Relaxed surfaces of InK4Tl3Al4Na4F24 (P-42m)

Miller indices refer to the conventional cell with roughly a = 8.1 Å, c = 8.2 Å. A slab's termination, or an adsorbate's site, needn't be the most stable one. Unless it was free, the lattice is the bulk crystal's, which may come from another functional.

A (001) slab (8 Al, 48 F, 2 In, 8 K, 8 Na and 6 Tl atoms), relaxed in r2SCAN+rVV10 with the first 36 atoms held:
80
Lattice="8.1317 0 0 0 8.1317 0 0 0 31.8599" pbc="T T F"
F 2.035 2.035 12.013
F 6.097 6.097 12.013
F 2.032 0.217 13.81
F 0.217 2.032 13.81
Al 2.032 2.032 13.814
F 3.848 2.033 13.814
F 2.033 3.848 13.814
F 6.099 4.284 13.814
F 4.284 6.099 13.814
Al 6.1 6.1 13.814
F 7.915 6.1 13.81
F 6.1 7.915 13.81
Na 6.099 2.033 13.917
Na 2.033 6.099 13.917
F 2.029 2.029 15.645
F 6.103 6.103 15.645
In 0 0 15.93
Tl 4.066 0 15.93
Tl 0 4.066 15.93
Tl 4.066 4.066 15.93
F 6.103 2.029 16.215
F 2.029 6.103 16.215
Na 2.033 2.033 17.943
Na 6.099 6.099 17.943
F 6.1 0.217 18.05
F 4.284 2.033 18.046
Al 6.1 2.032 18.046
F 7.915 2.032 18.05
F 6.099 3.848 18.046
F 2.033 4.284 18.046
F 0.217 6.1 18.05
Al 2.032 6.1 18.046
F 3.848 6.099 18.046
F 2.032 7.915 18.05
F 6.097 2.035 19.847
F 2.035 6.097 19.847
Tl 4.066 4.066 7.978
In 0 0 8.111
F 6.067 2.064 8.063
F 2.064 6.067 8.063
F 6.174 0.187 9.83
Al 6.097 2.034 9.817
F 7.944 1.957 9.83
Al 2.034 6.097 9.817
F 0.187 6.174 9.83
F 1.957 7.944 9.83
Na 2.043 2.043 9.857
F 4.266 2.069 9.894
F 6.063 3.865 9.894
F 2.069 4.266 9.894
F 3.865 6.063 9.894
Na 6.089 6.089 9.857
F 6.128 2.004 11.636
F 2.004 6.128 11.636
K 4.066 0 11.781
K 0 4.066 11.781
K 0 0 11.893
K 4.066 4.066 11.876
K 4.066 0 19.983
K 0 4.066 19.983
K 0 0 20.081
K 4.066 4.066 20.081
F 2.035 2.035 20.226
F 6.097 6.097 20.226
F 2.081 0.196 22.002
Al 2.033 2.033 22.046
F 3.871 1.985 22.004
Na 6.099 2.033 21.993
F 0.196 2.081 22.002
F 1.985 3.871 22.004
F 6.146 4.261 22.004
Na 2.033 6.099 21.993
F 4.261 6.146 22.004
Al 6.099 6.099 22.046
F 7.936 6.051 22.002
F 6.051 7.936 22.002
F 2.032 2.032 23.809
F 6.1 6.1 23.809
Tl 4.066 0 23.858
Tl 0 4.066 23.858

A (001) slab (8 Al, 48 F, 2 In, 8 K, 8 Na and 6 Tl atoms), relaxed in r2SCAN+rVV10 with the first 28 atoms held:
80
Lattice="8.1317 0 0 0 8.1317 0 0 0 30.1319" pbc="T T F"
F 6.097 2.035 11.981
F 2.035 6.097 11.981
K 0 0 12.14
K 4.066 0 12.14
K 0 4.066 12.14
K 4.066 4.066 12.14
F 2.035 2.035 12.298
F 6.097 6.097 12.298
F 2.032 0.217 14.095
F 0.217 2.032 14.095
Al 2.032 2.032 14.098
F 3.848 2.033 14.099
F 2.033 3.848 14.099
F 6.099 4.284 14.099
F 4.284 6.099 14.099
Al 6.1 6.1 14.098
F 7.915 6.1 14.095
F 6.1 7.915 14.095
Na 6.099 2.033 14.202
Na 2.033 6.099 14.202
F 2.029 2.029 15.93
F 6.103 6.103 15.93
In 0 0 16.215
Tl 4.066 0 16.215
Tl 0 4.066 16.215
Tl 4.066 4.066 16.215
F 6.103 2.029 16.499
F 2.029 6.103 16.499
F 2.004 2.004 7.934
F 6.127 6.127 7.934
Tl 4.066 0 8.044
Tl 0 4.066 8.044
In 0 0 8.073
Tl 4.066 4.066 8.072
F 6.101 2.031 8.363
F 2.031 6.101 8.363
Na 2.034 2.034 10.092
Na 6.098 6.098 10.092
F 6.108 0.216 10.172
F 4.285 2.031 10.173
Al 6.1 2.031 10.173
F 7.916 2.024 10.172
F 6.1 3.847 10.173
F 2.031 4.285 10.173
F 0.216 6.108 10.172
Al 2.031 6.1 10.173
F 3.847 6.1 10.173
F 2.024 7.916 10.172
Na 2.033 2.033 18.163
Na 6.099 6.099 18.163
F 6.1 0.219 18.342
F 4.287 2.032 18.338
Al 6.1 2.032 18.343
F 7.913 2.031 18.342
F 6.099 3.845 18.338
F 2.032 4.287 18.338
F 0.219 6.1 18.342
Al 2.032 6.1 18.343
F 3.845 6.099 18.338
F 2.031 7.913 18.342
F 6.098 2.034 20.156
F 2.034 6.098 20.156
K 0 0 20.338
K 4.066 0 20.339
F 2.035 2.035 20.326
K 0 4.066 20.339
K 4.066 4.066 20.339
F 6.097 6.097 20.326
Al 2.033 2.033 22.066
Al 6.098 6.098 22.066
F 2.033 0.28 22.291
F 0.28 2.033 22.291
F 3.786 2.033 22.293
F 2.033 3.786 22.293
F 6.099 4.346 22.293
F 4.346 6.099 22.293
F 7.851 6.099 22.291
F 6.099 7.851 22.291
Na 6.099 2.033 22.429
Na 2.033 6.099 22.429

A (110) slab (8 Al, 48 F, 2 In, 8 K, 8 Na and 6 Tl atoms), relaxed in r2SCAN+rVV10 with the first 32 atoms held:
80
Lattice="8.15 0 0 0 11.4999 0 0 0 26.7534" pbc="T T F"
K 0 0 11.94
Tl 4.075 0 11.94
Na 2.062 2.875 11.94
F 4.36 2.881 11.94
Al 6.191 2.876 11.94
F 7.992 2.872 11.94
K 0 5.75 11.94
In 4.075 5.75 11.94
Na 2.062 8.625 11.94
F 4.36 8.619 11.94
Al 6.191 8.624 11.94
F 7.992 8.627 11.94
F 6.191 1.592 13.223
F 6.195 4.16 13.223
F 6.195 7.34 13.223
F 6.191 9.908 13.223
F 1.959 1.283 13.532
F 1.955 4.467 13.53
F 1.955 7.033 13.53
F 1.959 10.216 13.532
F 0.158 0 14.812
Al 1.959 0 14.816
F 3.79 0 14.82
Na 6.088 0 14.815
K 0 2.875 14.815
Tl 4.075 2.875 14.815
F 0.158 5.75 14.817
Al 1.959 5.75 14.814
F 3.79 5.75 14.809
Na 6.088 5.75 14.815
K 0 8.625 14.815
Tl 4.075 8.625 14.815
F 1.901 1.341 7.878
F 1.903 4.409 7.884
F 1.903 7.091 7.884
F 1.901 10.159 7.878
Tl 3.735 2.873 8.66
Tl 3.735 8.627 8.66
Al 1.931 0 9.044
F 3.783 0 9.037
Al 1.934 5.75 9.049
F 3.786 5.75 9.043
F 0.101 0 9.154
Na 6.005 0 9.219
K 0.115 2.875 9.178
F 0.104 5.75 9.158
Na 6.007 5.75 9.219
K 0.115 8.625 9.178
F 1.984 1.282 10.371
F 1.988 4.47 10.379
F 1.988 7.03 10.379
F 1.984 10.218 10.371
F 6.213 1.606 10.644
F 6.22 4.143 10.642
F 6.22 7.356 10.642
F 6.213 9.894 10.644
F 1.919 1.278 16.096
F 1.937 4.479 16.118
F 1.937 7.021 16.118
F 1.919 10.222 16.096
F 6.21 1.609 16.375
F 6.189 4.173 16.407
F 6.189 7.326 16.407
F 6.21 9.891 16.375
K 8.095 0 17.533
Na 2.169 2.842 17.542
Na 2.169 8.658 17.542
F 8.055 2.848 17.649
K 8.052 5.75 17.598
F 8.055 8.652 17.649
F 4.389 2.852 17.716
Al 6.227 2.861 17.701
F 4.389 8.648 17.716
Al 6.227 8.639 17.701
Tl 4.447 5.75 18.076
In 4.509 0 18.525
F 6.221 1.465 18.868
F 6.251 4.169 18.904
F 6.251 7.331 18.904
F 6.221 10.035 18.868

A (111) slab (12 Al, 72 F, 3 In, 12 K, 12 Na and 9 Tl atoms), relaxed in r2SCAN+rVV10 with the first 44 atoms held:
120
Lattice="11.4999 0 0 5.75 9.9742 0 0 0 29.6263" pbc="T T F"
Na 0 0.002 12.45
Na 5.75 0.002 12.45
Na 8.625 5.03 12.478
Na 14.375 5.03 12.478
K 2.875 1.687 13.639
K 8.625 1.687 13.639
In 5.75 6.674 13.639
Tl 11.5 6.674 13.639
F 5.75 1.815 13.732
F 11.5 1.818 13.728
F 4.467 4.026 13.716
F 7.033 4.026 13.716
F 10.216 4.028 13.72
F 12.783 4.028 13.72
F 8.619 6.907 13.803
F 14.38 6.907 13.803
F 7.34 9.146 13.812
F 9.908 9.143 13.809
F 13.092 9.143 13.809
F 15.66 9.146 13.812
Al 5.75 3.288 14.767
Al 11.5 3.287 14.769
Al 8.624 8.404 14.859
Al 14.376 8.404 14.859
F 4.466 2.549 15.816
F 7.033 2.549 15.816
F 10.217 2.544 15.816
F 12.783 2.544 15.816
F 5.75 4.788 15.819
F 11.5 4.781 15.828
F 7.34 7.667 15.909
F 9.908 7.663 15.907
F 13.092 7.663 15.907
F 15.66 7.667 15.909
F 8.627 9.875 15.897
F 14.372 9.875 15.897
K 5.75 0.03 15.988
K 11.5 0.03 15.988
Tl 8.625 5.017 15.988
Tl 14.375 5.017 15.988
Na 5.75 6.661 17.148
Na 11.5 6.661 17.148
Na 2.875 1.715 17.177
Na 8.625 1.715 17.177
Na 8.708 8.409 8.071
Na 14.292 8.409 8.071
In 5.75 0.748 8.752
F 4.434 7.333 8.921
F 7.066 7.333 8.921
Tl 11.5 0.434 8.954
F 10.18 7.23 8.987
F 12.819 7.23 8.987
F 2.87 0.287 9.078
F 8.63 0.287 9.078
K 2.868 4.905 9.085
K 8.631 4.905 9.085
F 5.75 5.126 9.109
F 1.633 2.508 9.174
F 4.238 2.458 9.158
F 7.261 2.458 9.158
F 9.867 2.508 9.174
F 11.5 5.054 9.15
Al 11.5 6.581 10.035
Al 5.75 6.662 9.979
Al 2.893 1.74 10.165
Al 8.606 1.74 10.165
F 11.5 8.113 11.043
F 5.75 8.218 10.954
F 4.461 5.98 11.128
F 7.039 5.98 11.128
F 1.595 0.989 11.201
F 4.203 0.961 11.155
F 7.297 0.961 11.155
F 9.905 0.989 11.201
F 2.941 3.186 11.245
F 8.559 3.186 11.245
K 11.5 3.397 11.228
F 10.209 5.896 11.172
F 12.791 5.896 11.172
K 5.75 3.465 11.269
Tl 8.656 8.302 11.331
Tl 14.343 8.302 11.331
Tl 5.75 3.383 18.292
In 11.5 3.425 18.256
F 1.299 0.755 18.447
F 4.454 0.758 18.442
F 7.046 0.758 18.442
F 10.201 0.755 18.447
K 8.626 8.278 18.401
K 14.374 8.278 18.401
F 5.75 8.513 18.358
F 11.5 8.514 18.364
F 4.154 5.744 18.474
F 7.346 5.744 18.474
F 9.935 5.721 18.485
F 13.065 5.721 18.485
F 2.873 3.509 18.645
F 8.627 3.509 18.645
Al 5.75 9.945 19.468
Al 11.5 9.95 19.468
Al 8.627 5.065 19.625
Al 14.373 5.065 19.625
F 7.045 9.197 20.447
F 15.955 9.197 20.447
F 5.75 1.449 20.55
F 8.633 6.598 20.492
F 14.367 6.598 20.492
K 5.75 6.811 20.538
F 10.206 9.209 20.451
F 12.794 9.209 20.451
F 11.5 1.425 20.567
K 11.5 6.816 20.552
Tl 2.866 1.265 20.687
Tl 8.634 1.265 20.687
F 4.193 4.407 20.678
F 7.307 4.407 20.678
F 9.923 4.4 20.698
F 13.077 4.4 20.698
Na 11.5 3.293 21.542
Na 5.75 3.299 21.564

A (101) slab (8 Al, 48 F, 2 In, 8 K, 8 Na and 6 Tl atoms), relaxed in r2SCAN+rVV10 with the first 32 atoms held:
80
Lattice="8.1317 0 0 0 11.5129 0 0 0 26.8782" pbc="T T F"
F 4.284 8.592 11.947
Al 6.1 8.591 11.947
F 7.915 8.588 11.945
Tl 0 0.013 12.002
Tl 4.066 0.013 12.002
Na 2.033 2.874 11.984
K 0 5.769 12.002
K 4.066 5.769 12.002
Na 2.033 8.665 12.02
F 4.284 2.947 12.057
Al 6.1 2.948 12.057
F 7.915 2.95 12.059
F 6.1 7.307 13.229
F 6.103 9.886 13.243
F 6.099 1.665 13.342
F 6.097 4.22 13.331
F 2.032 7 13.536
F 2.035 4.444 13.554
F 2.029 10.289 13.645
F 2.033 1.357 13.651
F 0.217 5.718 14.821
Al 2.032 5.721 14.824
F 3.848 5.721 14.825
Na 6.099 0.002 14.863
F 0.217 0.077 14.939
Al 2.032 0.075 14.936
F 3.848 0.074 14.936
K 0 2.898 14.88
K 4.066 2.898 14.88
Na 6.099 5.794 14.898
In 0 8.654 14.88
Tl 4.066 8.654 14.88
F 1.995 1.375 7.888
F 2.071 10.19 7.923
F 2.002 4.393 7.965
F 2.059 7.075 7.979
In 0.341 2.883 8.387
F 3.897 0.022 9.112
Tl 4.027 2.917 9.129
K 3.847 8.63 9.148
F 0.218 11.474 9.138
Al 2.054 11.505 9.068
Na 6.155 5.657 9.227
F 0.228 5.797 9.233
Al 2.059 5.782 9.155
F 3.905 5.76 9.171
K 0.284 8.632 9.151
Na 6.142 0.116 9.278
F 2.057 1.322 10.356
F 2.096 4.474 10.441
F 2.073 10.255 10.438
F 2.082 7.031 10.503
F 6.099 7.337 10.631
F 6.1 9.848 10.607
F 6.074 1.658 10.777
F 6.062 4.238 10.8
F 2.032 4.437 16.094
F 2.029 7.005 16.114
F 2.034 1.333 16.242
F 2.036 10.343 16.279
F 6.098 1.649 16.365
F 6.113 9.915 16.42
F 6.099 4.208 16.454
F 6.108 7.346 16.506
Na 2.034 2.983 17.643
Na 2.042 8.578 17.586
K 4.32 0.032 17.721
K 7.89 0.037 17.72
F 4.254 2.874 17.67
Al 6.1 2.872 17.74
F 7.946 2.873 17.668
F 4.262 8.693 17.734
F 7.956 8.687 17.725
Al 6.109 8.684 17.813
Tl 4.26 5.761 17.979
Tl 7.954 5.759 17.966
F 6.101 1.551 18.884
F 6.101 4.216 18.928
F 6.112 10.019 18.932
F 6.109 7.332 18.974

A (001) slab (12 Al, 72 F, 3 In, 12 K, 12 Na and 9 Tl atoms), relaxed in r2SCAN+rVV10 with the first 48 atoms held:
120
Lattice="8.1317 0 0 0 8.1317 0 0 0 40.0099" pbc="T T F"
F 2.029 2.029 15.645
F 6.103 6.103 15.645
In 0 0 15.93
Tl 4.066 0 15.93
Tl 0 4.066 15.93
Tl 4.066 4.066 15.93
F 6.103 2.029 16.215
F 2.029 6.103 16.215
Na 2.033 2.033 17.943
Na 6.099 6.099 17.943
F 6.1 0.217 18.05
F 4.284 2.033 18.046
Al 6.1 2.032 18.046
F 7.915 2.032 18.05
F 6.099 3.848 18.046
F 2.033 4.284 18.046
F 0.217 6.1 18.05
Al 2.032 6.1 18.046
F 3.848 6.099 18.046
F 2.032 7.915 18.05
F 6.097 2.035 19.847
F 2.035 6.097 19.847
K 0 0 20.005
K 4.066 0 20.005
K 0 4.066 20.005
K 4.066 4.066 20.005
F 2.035 2.035 20.163
F 6.097 6.097 20.163
F 2.032 0.217 21.96
F 0.217 2.032 21.96
Al 2.032 2.032 21.963
F 3.848 2.033 21.964
F 2.033 3.848 21.964
F 6.099 4.284 21.964
F 4.284 6.099 21.964
Al 6.1 6.1 21.963
F 7.915 6.1 21.96
F 6.1 7.915 21.96
Na 6.099 2.033 22.067
Na 2.033 6.099 22.067
F 2.029 2.029 23.795
F 6.103 6.103 23.795
In 0 0 24.08
Tl 4.066 0 24.08
Tl 0 4.066 24.08
Tl 4.066 4.066 24.08
F 6.103 2.029 24.364
F 2.029 6.103 24.364
Tl 4.066 4.066 7.978
In 0 0 8.112
F 6.062 2.07 8.063
F 2.07 6.062 8.063
F 6.176 0.186 9.824
Al 6.098 2.034 9.815
F 7.945 1.955 9.824
Al 2.034 6.098 9.815
F 0.186 6.176 9.824
F 1.955 7.945 9.824
Na 2.043 2.043 9.868
F 4.267 2.068 9.9
F 6.064 3.865 9.9
F 2.068 4.267 9.9
F 3.865 6.064 9.9
Na 6.088 6.088 9.868
F 6.134 1.998 11.633
F 1.998 6.134 11.633
K 4.066 0 11.785
K 0 4.066 11.785
K 0 0 11.895
K 4.066 4.066 11.878
F 2.025 2.025 12.025
F 6.106 6.106 12.025
F 2.033 0.215 13.815
F 0.215 2.033 13.815
Al 2.031 2.031 13.821
F 3.848 2.032 13.808
F 2.032 3.848 13.808
F 6.099 4.284 13.808
F 4.284 6.099 13.808
Al 6.1 6.1 13.821
F 7.916 6.099 13.815
F 6.099 7.916 13.815
Na 6.099 2.032 13.887
Na 2.032 6.099 13.887
Na 2.033 2.033 26.124
Na 6.099 6.099 26.124
F 6.101 0.216 26.2
F 4.283 2.033 26.196
Al 6.1 2.032 26.188
F 7.916 2.031 26.2
F 6.099 3.848 26.196
F 2.033 4.283 26.196
F 0.216 6.101 26.2
Al 2.032 6.1 26.188
F 3.848 6.099 26.196
F 2.031 7.916 26.2
F 6.098 2.034 27.984
F 2.034 6.098 27.984
K 4.066 0 28.131
K 0 4.066 28.131
K 0 0 28.226
K 4.066 4.066 28.226
F 2.034 2.034 28.379
F 6.098 6.098 28.379
Na 6.099 2.033 30.13
Na 2.033 6.099 30.13
F 2.081 0.195 30.152
Al 2.033 2.033 30.199
F 3.871 1.985 30.153
F 0.195 2.081 30.152
F 1.985 3.871 30.153
F 6.147 4.261 30.153
F 4.261 6.147 30.153
Al 6.099 6.099 30.199
F 7.936 6.051 30.152
F 6.051 7.936 30.152
Tl 4.066 0 32.006
F 2.032 2.032 31.959
Tl 0 4.066 32.006
F 6.099 6.099 31.959
